Relaxed structures: In0.75Ga0.25As0.875Sb0.125/GaSb on AlP0.0625Sb0.9375(001)

Each layer is strained to the substrate's lattice, and an alloy is one quasirandom cell.

Bulk In0.75Ga0.25As0.875Sb0.125, strained in its (001) plane (14 As, 4 Ga, 12 In and 2 Sb atoms), relaxed in r2SCAN+rVV10:
32
Lattice="8.6564 0 0 0 8.6564 0 0 0 11.8795" pbc="T T T"
In 0.109 4.336 0.593
In 4.223 4.35 0.648
Ga 4.295 8.643 0.715
In 0.02 8.652 0.677
As 2.252 0.018 2.141
As 6.395 0.018 2.102
As 2.152 4.301 2.232
Sb 6.507 4.318 2.199
In 2.138 6.512 3.651
In 6.532 6.613 3.72
In 2.209 2.135 3.752
In 6.429 2.056 3.822
As 0.018 2.139 5.23
As 0.022 6.518 5.202
As 4.29 2.146 5.428
Sb 4.318 6.499 5.376
In 0.019 4.341 6.716
In 0.032 8.643 6.735
Ga 4.297 0.062 6.81
Ga 4.316 4.257 6.806
As 6.407 0.015 8.112
As 6.402 4.309 8.146
As 2.263 4.41 8.224
As 2.25 8.577 8.193
In 2.21 2.135 9.627
Ga 2.229 6.531 9.607
In 6.439 6.51 9.626
In 6.442 2.143 9.654
As 0.013 2.145 11.045
As 0.118 6.513 10.96
As 4.219 6.605 11.116
As 4.309 2.054 11.206

A superlattice of the two layers (20 As, 29 Ga, 19 In and 28 Sb atoms), relaxed in r2SCAN:
96
Lattice="8.6564 0 0 0 8.6564 0 0 0 36.1195" pbc="T T T"
In 0.101 4.287 0.645
In 4.229 4.323 0.64
Ga 4.328 0.011 0.736
In 8.652 0.041 0.748
As 2.267 0.032 2.147
As 6.388 0.056 2.163
As 2.169 4.296 2.24
Sb 6.491 4.286 2.225
In 2.146 6.516 3.649
In 6.531 6.604 3.715
In 2.22 2.137 3.768
In 6.426 2.069 3.892
As 0.034 2.142 5.25
As 0.026 6.52 5.192
Sb 4.322 6.499 5.374
As 4.281 2.15 5.455
In 0.026 4.351 6.715
In 0.039 8.638 6.737
Ga 4.298 0.059 6.809
Ga 4.313 4.264 6.809
As 6.407 0.014 8.103
As 6.403 4.311 8.133
As 2.267 4.414 8.216
As 2.258 8.575 8.188
In 2.219 2.138 9.611
In 6.436 2.145 9.638
Ga 2.238 6.529 9.589
In 6.435 6.508 9.607
As 0.121 6.513 10.911
As 0.013 2.147 11.008
As 4.219 6.596 11.099
As 4.31 2.061 11.2
In 0.111 4.344 12.416
In 4.221 4.355 12.533
In 0.024 8.644 12.495
Ga 4.29 8.634 12.565
As 6.412 8.651 13.916
As 2.233 0.008 13.974
Sb 6.532 4.342 14.042
As 2.124 4.31 14.083
In 2.095 6.52 15.504
In 6.482 2.042 15.594
In 2.162 2.126 15.568
In 6.569 6.628 15.578
As 0.001 2.119 17.108
As 4.316 2.134 17.126
As 0.022 6.535 17.133
Sb 4.312 6.509 17.171
Ga 8.651 4.319 18.398
Ga 0.018 0.009 18.471
Ga 4.331 4.208 18.504
Ga 4.301 0.107 18.555
Sb 2.139 0.028 20.039
Sb 6.507 0.021 19.996
Sb 2.139 4.299 19.97
Sb 6.515 4.301 19.976
Ga 2.131 2.181 21.544
Ga 6.523 2.164 21.525
Ga 2.16 6.476 21.485
Ga 6.489 6.487 21.476
Sb 4.331 2.17 23.013
Sb 4.327 6.486 23.004
Sb 8.651 6.487 23.005
Sb 8.651 2.168 23.071
Ga 4.329 4.329 24.531
Ga 8.653 4.343 24.547
Ga -0.001 8.641 24.545
Ga 4.327 8.655 24.529
Sb 2.166 4.332 26.049
Sb 6.488 4.333 26.047
Sb 2.164 8.651 26.058
Sb 6.49 8.651 26.057
Ga 2.16 2.17 27.568
Ga 6.493 2.173 27.563
Ga 2.163 6.485 27.573
Ga 6.491 6.482 27.568
Sb 4.33 2.173 29.077
Sb 8.651 2.182 29.09
Sb 4.331 6.482 29.075
Sb 8.651 6.475 29.087
Ga -0.001 4.33 30.647
Ga 4.328 4.332 30.606
Ga 4.339 8.651 30.566
Ga 8.644 8.654 30.571
Sb 2.167 8.649 32.048
Sb 6.488 8.65 32.098
Sb 2.188 4.338 32.15
Sb 6.468 4.334 32.151
Ga 2.196 2.116 33.592
Ga 6.462 2.141 33.634
Ga 2.178 6.545 33.631
Ga 6.474 6.516 33.662
Sb 0.019 2.132 35.05
Sb 0.012 6.52 35.128
Sb 4.31 2.053 35.17
Sb 4.312 6.606 35.19
